Relaxed structures: P6222 NbSi2(10-10) on Fm-3m K2PtCl6(110)

2 cells of NbSi2(10-10) on 1 of K2PtCl6(110), with [0001] along [1-10]; the film is strained by +3.9% and +1.0% in the plane and −0.9% along its normal. The learned potential PET-MAD placed the film on the substrate, for up to three pairs of terminations. DFT then relaxed up to 6 Å on each side of the interface, with the rest of the substrate held and the rest of the film rigid, and the same atoms of each slab alone.

The interface (36 Cl, 12 K, 18 Nb, 6 Pt and 36 Si atoms), relaxed in r2SCAN+rVV10:
108
Lattice="6.8319 0 0 0 9.6618 0 0 0 48" pbc="T T F"
Cl 1.736 4.824 7.417
Cl 5.087 4.83 7.407
Cl 3.419 2.498 9.04
Pt 3.416 4.833 9.021
Cl 3.412 7.169 9.03
K 6.831 2.625 9.187
K 0 7.041 9.189
Cl 1.632 0.001 10.741
Cl 1.792 4.832 10.709
Cl 5.046 4.836 10.702
Cl 5.198 9.658 10.746
Pt 0 0.001 12.413
Cl 6.831 2.329 12.438
K 3.414 2.425 12.441
K 3.415 7.236 12.441
Cl 0.002 7.335 12.44
Cl 1.645 0 14.066
Cl 5.187 0 14.066
Cl 1.771 4.831 14.191
Cl 5.061 4.831 14.191
K 0 2.415 15.836
Cl 3.416 2.504 15.836
Pt 3.416 4.831 15.836
K 0 7.246 15.836
Cl 3.416 7.158 15.836
Cl 1.771 4.831 17.482
Cl 5.061 4.831 17.482
Cl 1.645 0 17.607
Cl 5.187 0 17.607
Pt 0 0 19.253
Cl 0 2.327 19.253
K 3.416 2.415 19.253
K 3.416 7.246 19.253
Cl 0 7.335 19.253
Cl 1.645 0 20.898
Cl 5.187 0 20.898
Cl 1.771 4.831 21.023
Cl 5.061 4.831 21.023
K 6.812 2.385 22.531
K 6.825 7.241 22.521
Cl 3.384 2.502 22.664
Pt 3.417 4.832 22.692
Cl 3.46 7.162 22.655
Cl 1.618 9.505 24.26
Cl 5.067 4.825 24.398
Cl 1.75 4.867 24.369
Cl 5.223 0.114 24.545
K 3.295 2.42 25.797
K 3.4 7.331 25.824
Pt 0.168 0.168 25.981
Cl 0.208 6.625 27.211
Cl 1.956 0.115 27.474
Cl 5.552 0.628 27.729
Cl 0.818 3.385 27.88
Nb 0.628 5.787 29.418
Nb 0.648 1.158 29.478
Si 2.792 6.968 30.224
Si 2.811 2.175 30.323
Si 5.327 4.746 30.289
Si 5.4 9.584 30.425
Si 0.671 8.276 30.494
Si 0.637 3.463 30.748
Nb 5.201 2.297 31.442
Nb 2.905 4.632 31.423
Nb 5.224 7.125 31.4
Nb 2.905 9.447 31.406
Si 0.659 1.054 32.19
Si 0.645 5.88 32.196
Si 2.899 2.18 32.84
Si 5.215 4.748 32.825
Si 2.905 7.013 32.805
Si 5.187 9.581 32.876
Nb 0.641 8.294 33.429
Nb 0.638 3.463 33.492
Si 5.197 2.206 34.119
Si 2.913 4.723 34.116
Si 5.198 7.036 34.106
Si 2.898 9.544 34.109
Si 0.639 1.044 34.798
Si 0.641 5.89 34.796
Nb 2.91 2.254 35.522
Nb 5.2 4.672 35.519
Nb 2.91 7.085 35.522
Nb 5.2 9.503 35.519
Si 0.64 3.468 36.289
Si 0.64 8.299 36.289
Si 5.22 2.316 36.893
Si 2.894 4.615 36.894
Si 5.22 7.146 36.893
Si 2.894 9.446 36.894
Nb 0.641 1.05 37.535
Nb 0.641 5.881 37.535
Si 2.975 2.319 38.134
Si 5.141 4.619 38.135
Si 2.975 7.15 38.134
Si 5.141 9.45 38.135
Si 0.638 3.467 38.957
Si 0.638 8.297 38.957
Nb 5.205 2.21 39.59
Nb 2.908 4.701 39.59
Nb 5.205 7.041 39.59
Nb 2.908 9.532 39.59
Si 0.642 1.044 40.254
Si 0.642 5.875 40.254
Si 2.694 2.378 40.605
Si 5.431 4.528 40.6
Si 2.694 7.209 40.605
Si 5.431 9.358 40.6

The slab of Fm-3m K2PtCl6(110) alone (36 Cl, 12 K and 6 Pt atoms), relaxed in r2SCAN+rVV10:
54
Lattice="6.8319 0 0 0 9.6618 0 0 0 33.6" pbc="T T F"
Cl 1.736 4.824 6.672
Cl 5.087 4.83 6.662
Cl 3.419 2.498 8.295
Pt 3.416 4.833 8.276
Cl 3.412 7.169 8.285
K 6.831 2.625 8.442
K 0 7.041 8.444
Cl 1.632 0.001 9.997
Cl 1.792 4.832 9.964
Cl 5.046 4.836 9.957
Cl 5.198 9.658 10.001
Pt 0 0.001 11.668
Cl 6.831 2.329 11.693
K 3.414 2.425 11.697
K 3.415 7.236 11.696
Cl 0.002 7.335 11.696
Cl 1.645 0 13.321
Cl 5.187 0 13.321
Cl 1.771 4.831 13.447
Cl 5.061 4.831 13.447
K 0 2.415 15.092
Cl 3.416 2.504 15.092
Pt 3.416 4.831 15.092
K 0 7.246 15.092
Cl 3.416 7.158 15.092
Cl 1.771 4.831 16.737
Cl 5.061 4.831 16.737
Cl 1.645 0 16.863
Cl 5.187 0 16.863
Pt 0 0 18.508
Cl 0 2.327 18.508
K 3.416 2.415 18.508
K 3.416 7.246 18.508
Cl 0 7.335 18.508
Cl 1.645 0 20.153
Cl 5.187 0 20.153
Cl 1.771 4.831 20.278
Cl 5.061 4.831 20.278
K -0.001 2.407 21.923
Cl 3.416 2.507 21.911
Pt 3.416 4.831 21.929
Cl 3.416 7.155 21.908
K 6.83 7.251 21.924
Cl 1.785 4.834 23.59
Cl 5.047 4.833 23.59
Cl 1.632 9.659 23.638
Cl 5.201 9.659 23.637
K 3.414 2.186 25.167
K 3.413 7.476 25.169
Pt 0 0.001 25.319
Cl 0.001 2.332 25.291
Cl 0 7.332 25.303
Cl 1.672 0.003 26.922
Cl 5.159 0.004 26.922

The strained slab of P6222 NbSi2(10-10) alone (18 Nb and 36 Si atoms), relaxed in r2SCAN+rVV10:
54
Lattice="6.8319 0 0 0 9.6618 0 0 0 24" pbc="T T F"
Nb 0.671 1.052 6.509
Nb 0.671 5.883 6.512
Si 2.869 2.162 6.988
Si 5.308 4.771 7.011
Si 2.866 6.998 6.993
Si 5.305 9.608 7.006
Si 0.664 3.465 7.534
Si 0.666 8.299 7.534
Nb 5.219 2.302 8.268
Nb 2.934 4.641 8.266
Nb 5.222 7.131 8.265
Nb 2.937 9.471 8.268
Si 0.664 1.055 9.096
Si 0.664 5.886 9.097
Si 2.927 2.191 9.658
Si 5.228 4.75 9.662
Si 2.928 7.022 9.659
Si 5.23 9.581 9.661
Nb 0.664 3.47 10.348
Nb 0.664 8.301 10.348
Si 5.203 2.215 10.97
Si 2.954 4.724 10.97
Si 5.204 7.045 10.97
Si 2.954 9.555 10.97
Si 0.664 1.054 11.668
Si 0.664 5.885 11.669
Nb 2.935 2.26 12.393
Nb 5.225 4.678 12.39
Nb 2.935 7.091 12.393
Nb 5.225 9.508 12.39
Si 0.665 3.474 13.161
Si 0.665 8.305 13.161
Si 5.245 2.321 13.764
Si 2.919 4.621 13.765
Si 5.245 7.152 13.764
Si 2.919 9.452 13.765
Nb 0.666 1.056 14.406
Nb 0.666 5.886 14.406
Si 3 2.325 15.005
Si 5.166 4.625 15.006
Si 3 7.156 15.005
Si 5.166 9.456 15.006
Si 0.663 3.472 15.829
Si 0.663 8.303 15.829
Nb 5.23 2.216 16.461
Nb 2.933 4.706 16.462
Nb 5.23 7.047 16.461
Nb 2.933 9.537 16.462
Si 0.667 1.05 17.125
Si 0.667 5.881 17.125
Si 2.719 2.384 17.477
Si 5.456 4.533 17.471
Si 2.719 7.215 17.477
Si 5.456 9.364 17.471

The interface (36 Cl, 12 K, 18 Nb, 6 Pt and 36 Si atoms), relaxed in r2SCAN+rVV10:
108
Lattice="6.8319 0 0 0 9.6618 0 0 0 48" pbc="T T F"
Cl 1.736 4.824 7.267
Cl 5.087 4.83 7.256
Cl 3.419 2.498 8.889
Pt 3.416 4.833 8.87
Cl 3.412 7.169 8.879
K 6.831 2.625 9.037
K 0 7.041 9.038
Cl 1.632 0.001 10.591
Cl 1.792 4.832 10.558
Cl 5.046 4.836 10.552
Cl 5.198 9.658 10.595
Pt 0 0.001 12.263
Cl 6.831 2.329 12.287
K 3.414 2.425 12.291
K 3.415 7.236 12.29
Cl 0.002 7.335 12.29
Cl 1.645 0 13.915
Cl 5.187 0 13.915
Cl 1.771 4.831 14.041
Cl 5.061 4.831 14.041
K 0 2.415 15.686
Cl 3.416 2.504 15.686
Pt 3.416 4.831 15.686
K 0 7.246 15.686
Cl 3.416 7.158 15.686
Cl 1.771 4.831 17.331
Cl 5.061 4.831 17.331
Cl 1.645 0 17.457
Cl 5.187 0 17.457
Pt 0 0 19.102
Cl 0 2.327 19.102
K 3.416 2.415 19.102
K 3.416 7.246 19.102
Cl 0 7.335 19.102
Cl 1.645 0 20.747
Cl 5.187 0 20.747
Cl 1.771 4.831 20.873
Cl 5.061 4.831 20.873
K 6.782 7.224 22.335
K 6.824 2.386 22.39
Cl 3.4 7.185 22.473
Cl 3.411 2.513 22.572
Pt 3.403 4.85 22.55
Cl 1.389 9.545 24.148
Cl 5.055 4.904 24.24
Cl 1.716 4.846 24.257
Cl 5.05 0.066 24.589
K 3.206 7.347 25.566
K 3.538 2.533 25.746
Pt 0.03 0.155 25.979
Cl 1.975 0.173 27.248
Cl 6.394 3.458 27.291
Cl 5.671 6.896 27.447
Cl 5.449 0.46 27.791
Si 6.242 2.854 29.358
Si 1.882 0.397 29.535
Si 5.836 7.381 29.526
Si 1.918 5.209 29.753
Si 4.044 3.791 30.087
Si 3.88 8.751 30.153
Nb 6.247 0.311 30.608
Nb 1.658 2.732 30.722
Nb 1.542 7.542 30.711
Nb 6.237 5.167 30.803
Si 3.934 6.354 31.449
Si 3.951 1.487 31.46
Si 1.607 0.379 32.148
Si 6.214 2.654 32.118
Si 1.646 5.208 32.191
Si 6.2 7.501 32.172
Nb 3.954 3.935 32.784
Nb 3.919 8.764 32.804
Si 6.194 0.357 33.394
Si 1.654 2.676 33.406
Si 6.193 5.195 33.429
Si 1.646 7.506 33.399
Si 3.924 1.526 34.072
Si 3.922 6.35 34.086
Nb 1.66 0.312 34.817
Nb 6.202 2.725 34.819
Nb 1.66 5.143 34.817
Nb 6.202 7.556 34.819
Si 3.932 3.939 35.567
Si 3.932 8.77 35.567
Si 6.211 0.247 36.22
Si 1.654 2.793 36.219
Si 6.211 5.078 36.22
Si 1.654 7.624 36.219
Nb 3.932 1.521 36.841
Nb 3.932 6.351 36.841
Si 1.646 0.268 37.528
Si 6.218 2.773 37.528
Si 1.646 5.099 37.528
Si 6.218 7.604 37.528
Si 3.93 3.936 38.095
Si 3.93 8.767 38.095
Nb 6.183 0.298 38.91
Nb 1.677 2.734 38.908
Nb 6.183 5.129 38.91
Nb 1.677 7.565 38.908
Si 3.931 1.519 39.667
Si 3.931 6.35 39.667
Si 1.718 0.238 40.198
Si 6.16 2.794 40.207
Si 1.718 5.069 40.198
Si 6.16 7.625 40.207
Nb 3.938 3.935 40.684
Nb 3.938 8.766 40.684

The strained slab of P6222 NbSi2(10-10) alone (18 Nb and 36 Si atoms), relaxed in r2SCAN+rVV10:
54
Lattice="6.8319 0 0 0 9.6618 0 0 0 24" pbc="T T F"
Si 1.839 0.403 6.461
Si 5.908 2.616 6.462
Si 1.84 5.234 6.461
Si 5.908 7.447 6.462
Si 3.874 3.925 6.913
Si 3.874 8.756 6.913
Nb 6.157 0.284 7.516
Nb 1.591 2.735 7.516
Nb 6.157 5.115 7.516
Nb 1.591 7.566 7.516
Si 3.874 1.509 8.263
Si 3.874 6.34 8.263
Si 1.585 0.364 8.939
Si 6.163 2.654 8.941
Si 1.585 5.195 8.939
Si 6.164 7.485 8.941
Nb 3.874 3.925 9.614
Nb 3.874 8.756 9.614
Si 6.143 0.351 10.204
Si 1.606 2.667 10.204
Si 6.143 5.181 10.204
Si 1.606 7.498 10.204
Si 3.874 1.509 10.877
Si 3.874 6.34 10.877
Nb 1.603 0.301 11.61
Nb 6.145 2.715 11.613
Nb 1.603 5.132 11.61
Nb 6.145 7.545 11.613
Si 3.875 3.928 12.361
Si 3.875 8.759 12.361
Si 6.154 0.237 13.014
Si 1.597 2.783 13.012
Si 6.154 5.068 13.014
Si 1.597 7.614 13.012
Nb 3.876 1.51 13.635
Nb 3.876 6.341 13.635
Si 1.589 0.257 14.322
Si 6.161 2.763 14.321
Si 1.589 5.088 14.322
Si 6.161 7.593 14.321
Si 3.874 3.925 14.889
Si 3.874 8.756 14.889
Nb 6.127 0.288 15.703
Nb 1.62 2.724 15.702
Nb 6.127 5.119 15.703
Nb 1.62 7.555 15.702
Si 3.874 1.508 16.461
Si 3.874 6.339 16.461
Si 1.662 0.228 16.992
Si 6.103 2.783 17
Si 1.662 5.059 16.992
Si 6.103 7.614 17
Nb 3.881 3.925 17.478
Nb 3.881 8.755 17.478

The interface (36 Cl, 12 K, 18 Nb, 6 Pt and 36 Si atoms), relaxed in r2SCAN+rVV10:
108
Lattice="6.8319 0 0 0 9.6618 0 0 0 48" pbc="T T F"
Cl 1.736 4.824 7.326
Cl 5.087 4.83 7.315
Cl 3.419 2.498 8.948
Pt 3.416 4.833 8.93
Cl 3.412 7.169 8.938
K 6.831 2.625 9.096
K 0 7.041 9.098
Cl 1.792 4.832 10.617
Cl 5.046 4.836 10.611
Cl 1.632 0.001 10.65
Cl 5.198 9.658 10.654
Pt 0 0.001 12.322
Cl 6.831 2.329 12.346
K 3.415 7.236 12.349
Cl 0.002 7.335 12.349
K 3.414 2.425 12.35
Cl 1.645 0 13.975
Cl 5.187 0 13.975
Cl 1.771 4.831 14.1
Cl 5.061 4.831 14.1
K 0 2.415 15.745
Cl 3.416 2.504 15.745
Pt 3.416 4.831 15.745
K 0 7.246 15.745
Cl 3.416 7.158 15.745
Cl 1.771 4.831 17.391
Cl 5.061 4.831 17.391
Cl 1.645 0 17.516
Cl 5.187 0 17.516
Pt 0 0 19.161
Cl 0 2.327 19.161
K 3.416 2.415 19.161
K 3.416 7.246 19.161
Cl 0 7.335 19.161
Cl 1.645 0 20.806
Cl 5.187 0 20.806
Cl 1.771 4.831 20.932
Cl 5.061 4.831 20.932
K 0.071 2.402 22.454
Cl 3.461 2.497 22.546
K 6.813 7.259 22.455
Pt 3.422 4.837 22.59
Cl 3.376 7.179 22.578
Cl 1.761 4.784 24.241
Cl 5.419 0.019 24.265
Cl 5.1 4.895 24.267
Cl 1.735 0.158 24.802
K 3.766 2.41 25.651
K 3.144 7.181 25.734
Pt 6.727 9.65 26.148
Cl 0.349 6.492 27.347
Cl 1.415 3.167 27.381
Cl 4.796 9.448 27.41
Cl 1.185 9.604 28.088
Si 3.274 6.529 29.111
Si 5.708 3.669 29.174
Si 5.124 8.003 29.224
Si 3.805 2.268 29.368
Nb 0.773 7.323 29.704
Nb 1.084 2.441 29.761
Si 5.445 5.829 30.34
Si 5.677 1.351 30.574
Si 3.105 8.435 30.62
Si 2.947 3.779 30.875
Si 0.854 4.906 30.925
Si 0.97 0.035 31.099
Nb 3.244 1.228 31.838
Nb 5.448 3.632 31.848
Nb 3.203 6.109 31.828
Nb 5.503 8.535 31.817
Si 0.945 2.479 32.58
Si 0.898 7.273 32.562
Si 5.513 1.297 33.246
Si 5.491 6.132 33.215
Si 3.206 8.437 33.242
Si 3.208 3.59 33.323
Nb 0.938 0.038 33.842
Nb 0.927 4.874 33.859
Si 3.221 1.304 34.544
Si 5.492 3.603 34.543
Si 3.221 6.135 34.544
Si 5.492 8.434 34.543
Si 0.936 2.453 35.192
Si 0.936 7.284 35.192
Nb 5.5 1.249 35.931
Nb 3.205 3.659 35.932
Nb 5.5 6.079 35.931
Nb 3.205 8.49 35.932
Si 0.936 0.04 36.696
Si 0.936 4.87 36.696
Si 3.226 1.185 37.322
Si 5.482 3.723 37.318
Si 3.226 6.016 37.322
Si 5.482 8.553 37.318
Nb 0.938 2.452 37.927
Nb 0.938 7.283 37.927
Si 5.528 1.16 38.731
Si 3.178 3.748 38.732
Si 5.528 5.991 38.731
Si 3.178 8.579 38.732
Si 0.937 0.04 39.293
Si 0.937 4.871 39.293
Nb 3.178 1.332 39.925
Nb 5.529 3.575 39.923
Nb 3.178 6.163 39.925
Nb 5.529 8.406 39.923
Si 0.936 2.446 40.604
Si 0.936 7.277 40.604

The strained slab of P6222 NbSi2(10-10) alone (18 Nb and 36 Si atoms), relaxed in r2SCAN+rVV10:
54
Lattice="6.8319 0 0 0 9.6618 0 0 0 25.6" pbc="T T F"
Si 3.313 2.034 6.958
Si 5.486 3.046 6.957
Si 3.314 6.865 6.958
Si 5.487 7.879 6.957
Nb 0.983 2.54 7.925
Nb 0.984 7.37 7.925
Si 5.595 1.265 8.547
Si 3.201 3.814 8.55
Si 5.596 6.097 8.547
Si 3.201 8.645 8.55
Si 0.983 0.125 9.048
Si 0.983 4.956 9.049
Nb 3.251 1.364 9.768
Nb 5.547 3.715 9.767
Nb 3.251 6.195 9.768
Nb 5.547 8.546 9.768
Si 0.983 2.54 10.595
Si 0.983 7.371 10.595
Si 5.536 1.381 11.214
Si 3.262 3.698 11.215
Si 5.536 6.212 11.214
Si 3.262 8.529 11.216
Nb 0.983 0.125 11.83
Nb 0.983 4.956 11.83
Si 3.265 1.391 12.514
Si 5.536 3.689 12.512
Si 3.265 6.222 12.514
Si 5.536 8.52 12.512
Si 0.98 2.54 13.162
Si 0.98 7.371 13.162
Nb 5.544 1.335 13.901
Nb 3.25 3.746 13.902
Nb 5.544 6.166 13.901
Nb 3.25 8.576 13.902
Si 0.981 0.126 14.665
Si 0.981 4.957 14.665
Si 3.271 1.272 15.291
Si 5.527 3.809 15.287
Si 3.271 6.103 15.291
Si 5.527 8.64 15.287
Nb 0.982 2.539 15.896
Nb 0.982 7.37 15.896
Si 5.573 1.246 16.7
Si 3.222 3.834 16.701
Si 5.573 6.077 16.7
Si 3.222 8.665 16.701
Si 0.981 0.126 17.262
Si 0.981 4.957 17.262
Nb 3.223 1.419 17.894
Nb 5.574 3.662 17.892
Nb 3.223 6.25 17.894
Nb 5.574 8.493 17.892
Si 0.98 2.533 18.574
Si 0.98 7.364 18.574
